Relaxed structures from a DFT study of Si on As's site at the Ga core of the 90° Shockley partial in GaAs (F-43m)

They can include metastable forms and reference structures, such as a clean host or a free molecule. Learned potentials proposed many of the starting structures, and made any amorphous part.

The defect in the dipole's cell (As287Ga288Si, charge +2, net moment 1 μB), relaxed in r2SCAN:
576
Lattice="19.6274 -19.6999 0.0151 21.968 19.6999 -0.0305 0 0 16.0337" pbc="T T T"
Ga 24.924 -12.703 0.007
As 10.982 -10.269 0.013
As 24.887 -10.255 0.007
As 17.969 -10.248 0.009
Ga 20.289 -9.435 0.009
Ga 27.183 -9.435 0.004
As 20.317 -6.976 0.015
As 27.198 -6.989 0.011
Ga 22.636 -6.158 0.012
Ga 29.501 -6.193 0.027
Ga 15.68 -6.13 0.017
As 15.781 -3.664 0.033
As 22.751 -3.697 0.014
As 29.558 -3.738 0.018
Ga 18.153 -2.868 0.027
Ga 25.072 -2.866 0.003
As 18.476 -0.419 0.042
Ga 20.818 0.421 0.011
As 35.458 2.825 -0.004
As 21.135 2.867 0.012
As 14.358 2.99 0.009
Ga 23.471 3.703 0.003
Ga 16.644 3.756 0.018
As 30.605 6.093 0.026
As 16.711 6.19 0.018
As 23.581 6.156 0.002
Ga 32.944 6.943 -0.008
Ga 12.14 7.012 -0.014
Ga 19.008 6.994 0.007
Ga 25.913 6.964 0.002
As 12.134 9.435 -0.005
As 19.023 9.439 0.007
As 25.945 9.424 -0.006
Ga 14.433 10.224 0.033
Ga 28.271 10.237 0.003
Ga 21.321 10.262 -0.006
As 21.277 12.716 -0.015
As 28.241 12.702 -0.019
Ga 16.691 13.473 -0.009
Ga 23.578 13.533 -0.024
Ga 30.592 3.61 0.083
As 14.405 12.659 0.073
Ga 31.871 -3.01 0.217
Ga 13.782 0.63 0.327
As 32.435 -0.622 0.721
Ga 11.548 0.61 1.43
As 34.732 -0.613 1.733
As 12.155 -3.526 1.931
Ga 24.311 0.423 1.943
As 11.003 2.987 1.892
Ga 13.225 3.889 1.942
As 17 -16.816 1.999
Ga 19.304 -15.986 2.001
As 19.181 -13.534 2.004
As 26.071 -13.545 1.999
Ga 14.475 -12.746 2.01
Ga 21.485 -12.717 2.004
As 14.464 -10.262 2.008
As 21.442 -10.262 2.008
As 28.31 -10.257 2.004
Ga 30.615 -9.494 2.011
Ga 9.815 -9.419 2.017
Ga 16.798 -9.433 2.015
Ga 23.745 -9.441 2.01
As 30.604 -7.07 2.016
As 16.828 -6.961 2.027
As 23.766 -6.988 2.013
As 9.816 -6.932 2.003
Ga 19.167 -6.155 2.022
Ga 26.068 -6.174 2.01
Ga 12.147 -6.029 1.966
As 4.985 -3.717 1.995
As 19.285 -3.692 2.033
As 26.158 -3.718 2.007
Ga 35.107 -3.032 2.006
Ga 7.297 -2.884 2.011
Ga 21.628 -2.864 2.015
Ga 28.463 -2.932 2.019
Ga 14.602 -2.833 2.032
As 28.784 -0.477 1.953
As 21.948 -0.415 2.002
Ga 4.598 0.412 2.005
Ga 39.297 0.433 1.951
As 4.272 2.864 1.984
As 17.709 2.878 2.027
As 24.632 2.867 1.996
Ga 34.164 3.568 2.002
Ga 6.547 3.705 1.975
Ga 20.023 3.702 2.018
Ga 27.009 3.661 2
As 27.087 6.127 2
As 34.107 6.067 1.989
As 20.127 6.155 2.012
As 13.283 6.29 2.011
Ga 29.437 6.926 2.036
Ga 8.712 7.013 1.97
Ga 15.592 7.018 2.017
Ga 22.437 6.981 2.006
As 15.589 9.446 2.033
As 22.466 9.436 2.001
As 29.459 9.41 2.007
Ga 17.881 10.257 2.011
Ga 24.78 10.25 1.996
As 17.836 12.7 2.007
As 24.743 12.709 1.984
Ga 20.122 13.53 1.992
Ga 27.057 13.524 1.983
As 20.011 15.982 1.975
Ga 22.291 16.816 1.966
As 21.995 19.276 1.952
Ga 32.889 -6.292 2.121
As 6.946 -0.428 2.051
As 15.107 -0.397 2.113
Ga 17.448 0.427 2.081
As 31.714 2.767 2.136
As 32.853 -3.862 2.242
Ga 31.032 0.395 2.452
Si 10.726 -0.326 3.577
Ga 10.893 -2.709 3.924
As 38.095 -0.425 3.896
Ga 8.286 0.448 3.932
Ga 27.636 0.402 3.907
Ga 35.706 0.417 3.869
Ga 9.918 3.806 3.92
As 20.462 -16.826 4.002
Ga 22.753 -15.998 4
As 15.683 -13.541 4.008
As 22.633 -13.549 4.006
Ga 18.006 -12.717 4.007
Ga 24.923 -12.731 4.001
As 10.979 -10.277 4.019
As 17.971 -10.257 4.013
As 24.872 -10.285 4.01
Ga 27.161 -9.473 4.007
Ga 13.297 -9.395 4.002
Ga 20.29 -9.443 4.012
As 20.32 -6.984 4.018
As 27.155 -7.042 4.014
As 13.308 -6.901 3.984
Ga 29.463 -6.328 4.019
Ga 22.636 -6.161 4.015
Ga 8.61 -6.124 4.007
Ga 15.664 -6.118 4.031
As 29.454 -3.916 4.007
As 36.241 -3.759 4.029
As 8.569 -3.66 3.995
As 22.748 -3.704 4.015
As 15.753 -3.645 4.05
Ga 3.786 -2.899 3.999
Ga 18.14 -2.856 4.035
Ga 25.064 -2.878 4.007
As 3.468 -0.441 3.983
As 25.332 -0.426 3.983
Ga 1.148 0.421 3.977
Ga 20.854 0.422 4.039
As 28.148 2.822 4.028
As 7.699 2.872 3.966
As 21.148 2.869 4.018
As 35.429 2.857 3.989
As 14.297 3.034 3.987
Ga 23.485 3.696 4.004
Ga 37.768 3.701 3.967
Ga 16.636 3.753 4.025
As 9.869 6.233 3.968
As 16.698 6.192 4.027
As 23.589 6.153 4.006
Ga 32.943 6.931 4.002
Ga 12.147 7.048 4.017
Ga 19.004 6.987 4.016
Ga 25.919 6.964 4.002
As 19.02 9.433 4.013
As 25.95 9.427 3.997
As 12.134 9.468 4.02
Ga 14.446 10.214 4.047
Ga 28.277 10.247 4.003
Ga 21.318 10.257 4.006
As 21.274 12.71 3.997
As 28.257 12.716 3.986
Ga 16.693 13.492 4.02
Ga 23.574 13.526 3.989
As 23.457 15.98 3.973
Ga 18.858 16.823 3.973
As 18.489 -0.409 4.104
Ga 14.259 0.631 4.119
Ga 30.573 3.603 4.131
As 30.597 6.087 4.07
As 14.425 12.639 4.084
Ga 31.664 -3.039 4.247
As 31.147 -0.637 4.774
Ga 11.035 0.637 5.708
As 28.842 -0.624 5.766
As 12.144 -3.552 5.941
As 34.783 -0.477 5.917
As 6.984 -0.402 5.899
Ga 4.633 0.412 5.942
Ga 39.263 0.424 5.913
As 21.992 19.283 5.938
As 16.978 -16.821 6.005
Ga 19.291 -15.994 6.004
As 19.171 -13.54 6.013
As 26.077 -13.541 5.999
Ga 14.512 -12.702 6.013
Ga 21.478 -12.725 6.01
As 21.434 -10.27 6.018
As 28.314 -10.251 6.011
As 14.482 -10.233 6.003
Ga 23.736 -9.452 6.012
Ga 30.612 -9.466 6.041
Ga 9.813 -9.423 6.026
Ga 16.813 -9.424 6.016
As 16.843 -6.962 6.019
As 23.752 -7.001 6.021
As 30.603 -7.041 6.046
As 9.811 -6.936 6.013
Ga 19.178 -6.155 6.021
Ga 26.054 -6.202 6.019
Ga 12.143 -6.05 5.991
As 26.118 -3.757 6.02
As 4.998 -3.712 6.002
As 19.297 -3.697 6.024
Ga 28.418 -3.027 5.992
Ga 7.307 -2.862 5.981
Ga 21.638 -2.869 6.022
Ga 35.081 -2.939 6.016
Ga 14.559 -2.8 6.043
As 21.962 -0.421 6.035
Ga 24.289 0.434 6.009
As 4.286 2.864 5.975
As 17.697 2.886 6.036
As 24.615 2.876 6.017
As 11.008 3.035 5.973
Ga 6.558 3.71 5.964
Ga 20.026 3.698 6.021
Ga 26.975 3.689 6.006
Ga 34.244 3.686 6.032
Ga 13.289 3.832 6.048
As 27.075 6.147 6.015
As 34.16 6.147 6.005
As 13.284 6.25 6.02
As 20.128 6.155 6.021
Ga 8.719 7.016 5.974
Ga 15.589 7.009 6.041
Ga 22.442 6.977 6.011
Ga 29.421 6.954 6.048
As 22.47 9.435 6.009
As 29.452 9.427 6.016
Ga 17.884 10.243 6.019
Ga 24.785 10.249 6.003
As 17.846 12.684 6.013
As 24.75 12.71 5.993
Ga 20.124 13.537 6
Ga 27.065 13.527 5.988
As 20.012 15.993 5.982
Ga 22.295 16.824 5.976
Ga 32.899 -6.279 6.098
Ga 17.306 0.447 6.093
As 31.915 2.822 6.149
As 15.588 9.439 6.051
As 32.867 -3.848 6.175
As 14.839 -0.327 6.253
Ga 32.555 0.443 6.455
As 10.269 -0.411 7.765
Ga 10.842 -2.834 7.922
As 25.49 -0.424 7.949
As 38.238 -0.433 7.948
Ga 27.889 0.415 7.903
Ga 35.938 0.392 7.872
As 20.466 -16.826 8.002
Ga 22.759 -16.002 7.993
As 15.687 -13.53 8.019
As 22.642 -13.547 8.008
Ga 18.008 -12.708 8.02
Ga 24.927 -12.704 7.995
As 10.981 -10.268 8.032
As 24.889 -10.255 8.012
As 17.969 -10.247 8.024
Ga 13.307 -9.414 8.009
Ga 20.289 -9.435 8.022
Ga 27.183 -9.431 8.012
As 20.317 -6.975 8.03
As 27.198 -6.986 8.024
As 13.332 -6.932 7.981
Ga 22.636 -6.158 8.026
Ga 29.501 -6.193 8.043
Ga 8.597 -6.143 8.018
Ga 15.68 -6.134 8.019
As 36.232 -3.785 8.004
As 8.516 -3.679 8.006
As 15.783 -3.667 8.009
As 22.751 -3.696 8.029
As 29.558 -3.737 8.035
Ga 3.818 -2.875 8.009
Ga 18.155 -2.87 8.025
Ga 25.072 -2.865 8.019
As 3.548 -0.412 7.985
As 18.484 -0.421 8.046
Ga 1.172 0.42 7.977
Ga 7.957 0.43 7.963
Ga 20.826 0.425 8.016
As 35.458 2.826 8.013
As 7.666 2.888 7.977
As 21.138 2.87 8.029
As 28.185 2.851 7.986
Ga 23.475 3.706 8.02
Ga 37.77 3.713 7.993
Ga 9.889 3.823 7.987
As 30.604 6.093 8.045
As 9.854 6.243 7.982
As 16.727 6.211 8.043
As 23.584 6.16 8.021
Ga 32.943 6.944 8.011
Ga 12.149 7.026 8.024
Ga 19.022 7.008 8.029
Ga 25.915 6.968 8.02
As 12.138 9.446 8.021
As 25.948 9.429 8.013
As 19.032 9.451 8.027
Ga 28.274 10.244 8.02
Ga 21.329 10.271 8.014
As 21.286 12.726 8.005
As 28.248 12.711 8
Ga 16.693 13.477 8.01
Ga 23.589 13.543 7.997
As 23.481 16.001 7.982
Ga 18.855 16.803 7.989
As 14.392 3.034 8.052
Ga 30.591 3.61 8.101
Ga 16.673 3.782 8.051
Ga 14.438 10.23 8.057
As 14.406 12.664 8.093
Ga 31.87 -3.01 8.234
Ga 13.883 0.671 8.378
As 32.432 -0.622 8.739
Ga 11.653 0.664 9.425
As 34.729 -0.612 9.75
As 12.23 -3.579 9.897
As 22.007 19.28 9.948
As 17.004 -16.813 10.012
Ga 19.309 -15.984 10.01
As 19.182 -13.532 10.018
As 26.061 -13.511 10.001
Ga 14.476 -12.743 10.025
Ga 21.487 -12.716 10.012
As 14.464 -10.258 10.02
As 21.442 -10.261 10.022
As 28.307 -10.239 10.017
Ga 30.615 -9.486 10.034
Ga 9.817 -9.412 10.038
Ga 16.797 -9.428 10.029
Ga 23.745 -9.443 10.02
As 30.603 -7.064 10.035
As 16.826 -6.956 10.037
As 23.765 -6.989 10.027
As 9.827 -6.919 10.02
Ga 19.165 -6.151 10.034
Ga 26.066 -6.172 10.025
Ga 12.172 -6.07 9.971
As 5.027 -3.685 10.021
As 19.28 -3.688 10.042
As 26.155 -3.717 10.024
Ga 35.106 -3.03 10.023
Ga 21.624 -2.863 10.028
Ga 28.46 -2.931 10.035
Ga 7.348 -2.833 10.04
Ga 14.665 -2.822 10.021
As 28.781 -0.476 9.97
As 21.944 -0.413 10.016
Ga 4.656 0.422 10.016
Ga 24.308 0.424 9.959
Ga 39.305 0.436 9.958
As 4.261 2.867 9.994
As 24.633 2.868 10.013
As 10.996 2.979 9.954
Ga 34.165 3.569 10.019
Ga 20.032 3.706 10.041
Ga 27.009 3.663 10.018
Ga 6.509 3.751 9.953
Ga 13.238 3.868 10.018
As 27.089 6.131 10.018
As 34.108 6.067 10.006
As 20.134 6.159 10.033
As 13.285 6.276 10.041
Ga 8.706 7.037 9.978
Ga 15.592 7.013 10.046
Ga 22.443 6.988 10.026
As 22.475 9.445 10.02
As 29.463 9.417 10.025
Ga 17.881 10.256 10.032
Ga 24.79 10.265 10.015
As 17.838 12.7 10.026
As 24.762 12.726 10.004
Ga 20.123 13.532 10.01
Ga 27.08 13.551 10.005
As 20.014 15.985 9.992
Ga 22.295 16.82 9.981
Ga 32.89 -6.288 10.14
As 7.056 -0.366 10.093
As 15.177 -0.404 10.14
Ga 17.477 0.426 10.093
As 17.725 2.878 10.051
Ga 29.438 6.93 10.054
As 15.59 9.442 10.054
As 31.714 2.767 10.154
As 32.852 -3.86 10.26
Ga 31.03 0.396 10.47
As 11.675 -0.369 11.706
Ga 11.136 -2.79 11.946
As 38.098 -0.424 11.904
Ga 27.632 0.402 11.925
Ga 35.708 0.418 11.883
As 20.457 -16.824 12.016
Ga 22.743 -15.989 12.013
As 15.685 -13.537 12.024
As 22.627 -13.543 12.02
Ga 18.008 -12.713 12.022
Ga 24.915 -12.722 12.018
As 10.983 -10.276 12.036
As 17.97 -10.252 12.029
As 24.868 -10.278 12.027
Ga 27.156 -9.465 12.024
Ga 13.303 -9.398 12.022
Ga 20.29 -9.44 12.028
As 20.316 -6.98 12.035
As 27.152 -7.036 12.031
As 13.319 -6.907 12.008
Ga 29.461 -6.324 12.037
Ga 22.634 -6.162 12.032
Ga 15.672 -6.113 12.048
Ga 8.666 -6.05 12.028
As 29.453 -3.912 12.024
As 36.24 -3.759 12.045
As 22.741 -3.703 12.032
As 8.68 -3.539 12.017
Ga 3.791 -2.893 12.012
Ga 25.059 -2.879 12.025
As 3.467 -0.434 11.972
As 25.327 -0.425 12.001
Ga 1.143 0.423 11.976
As 28.148 2.822 12.045
As 14.289 2.89 12
As 21.155 2.869 12.038
As 35.433 2.859 12.004
As 7.617 3.009 11.989
Ga 16.593 3.702 12.044
Ga 23.489 3.7 12.024
Ga 37.771 3.704 11.982
Ga 9.886 3.852 11.958
As 16.687 6.153 12.046
As 23.597 6.16 12.024
As 9.854 6.269 11.976
Ga 32.945 6.932 12.019
Ga 12.147 7.047 12.04
Ga 18.99 6.97 12.034
Ga 25.929 6.978 12.02
As 19.015 9.42 12.03
As 25.968 9.447 12.015
As 12.133 9.467 12.039
Ga 21.314 10.253 12.023
Ga 28.299 10.279 12.02
As 21.274 12.708 12.013
As 28.3 12.764 12.004
Ga 16.692 13.492 12.036
Ga 23.576 13.528 12.004
As 23.461 15.983 11.988
Ga 18.856 16.823 11.987
As 15.763 -3.642 12.07
Ga 18.145 -2.851 12.053
As 18.497 -0.406 12.128
Ga 14.017 0.43 12.124
Ga 20.854 0.421 12.06
Ga 30.573 3.604 12.148
As 30.599 6.088 12.086
Ga 14.444 10.213 12.065
As 14.424 12.638 12.101
Ga 8.026 0.616 12.158
Ga 31.663 -3.037 12.264
As 31.145 -0.636 12.791
Ga 10.411 0.648 13.492
As 28.841 -0.623 13.783
As 34.787 -0.476 13.931
Ga 39.259 0.424 13.923
As 21.985 19.282 13.942
As 16.977 -16.821 14.021
Ga 19.289 -15.992 14.022
As 19.17 -13.538 14.03
As 26.058 -13.51 14.033
Ga 14.514 -12.7 14.032
Ga 21.477 -12.722 14.031
As 21.433 -10.268 14.036
As 14.482 -10.23 14.027
As 28.308 -10.241 14.028
Ga 23.736 -9.454 14.035
Ga 9.817 -9.418 14.039
Ga 16.813 -9.419 14.036
As 16.84 -6.956 14.043
As 23.751 -7.002 14.039
As 9.823 -6.927 14.033
Ga 19.176 -6.151 14.042
Ga 26.053 -6.203 14.039
Ga 12.163 -6.069 14.029
As 26.116 -3.757 14.037
As 5 -3.715 14.011
As 12.207 -3.575 14.029
Ga 28.416 -3.026 14.01
Ga 7.316 -2.867 13.999
Ga 21.633 -2.869 14.043
Ga 35.081 -2.938 14.032
As 6.818 -0.432 14.007
Ga 4.508 0.426 13.987
Ga 24.286 0.434 14.029
As 4.252 2.878 14.002
As 24.616 2.876 14.036
As 10.948 2.983 13.95
Ga 13.257 3.748 14.012
Ga 20.016 3.691 14.037
Ga 26.976 3.69 14.023
Ga 34.247 3.686 14.047
Ga 6.512 3.752 14.031
As 20.125 6.148 14.036
As 27.078 6.15 14.031
As 34.163 6.147 14.02
As 13.263 6.188 14.027
Ga 8.708 7.029 13.994
Ga 15.564 6.979 14.049
Ga 22.438 6.974 14.027
As 22.47 9.432 14.024
As 29.456 9.433 14.032
Ga 17.874 10.23 14.033
Ga 24.786 10.248 14.018
As 17.84 12.673 14.027
As 24.75 12.708 14.007
Ga 20.118 13.53 14.014
Ga 27.067 13.526 14.002
As 20.006 15.988 13.995
Ga 22.287 16.821 13.987
Ga 30.609 -9.463 14.056
As 30.601 -7.038 14.063
Ga 32.898 -6.278 14.114
As 19.291 -3.693 14.05
Ga 14.612 -2.781 14.09
As 21.958 -0.421 14.059
Ga 17.286 0.429 14.119
As 17.694 2.867 14.051
Ga 29.423 6.957 14.062
As 15.578 9.416 14.065
As 32.867 -3.847 14.191
As 31.917 2.823 14.165
As 14.874 -0.325 14.271
Ga 32.558 0.443 14.47
As 10.174 -0.396 15.701
Ga 10.813 -2.8 15.943
Ga 27.889 0.415 15.92
Ga 35.941 0.391 15.889
As 20.455 -16.826 16.026
Ga 22.747 -15.997 16.032
As 15.687 -13.531 16.038
As 22.637 -13.543 16.033
Ga 18.008 -12.709 16.039
Ga 13.306 -9.411 16.037
As 13.331 -6.928 16.027
Ga 8.591 -6.154 16.036
As 36.231 -3.787 16.019
As 8.505 -3.695 16.022
Ga 3.798 -2.889 16.018
As 3.474 -0.429 16.024
As 25.491 -0.425 15.967
As 38.241 -0.434 15.965
Ga 1.123 0.417 16.003
Ga 7.887 0.389 16.02
As 7.646 2.864 16
As 28.186 2.85 16.003
Ga 37.77 3.712 16.011
Ga 9.864 3.813 15.965
As 9.842 6.235 15.991
As 23.465 15.99 15.992
Ga 18.854 16.802 16.004
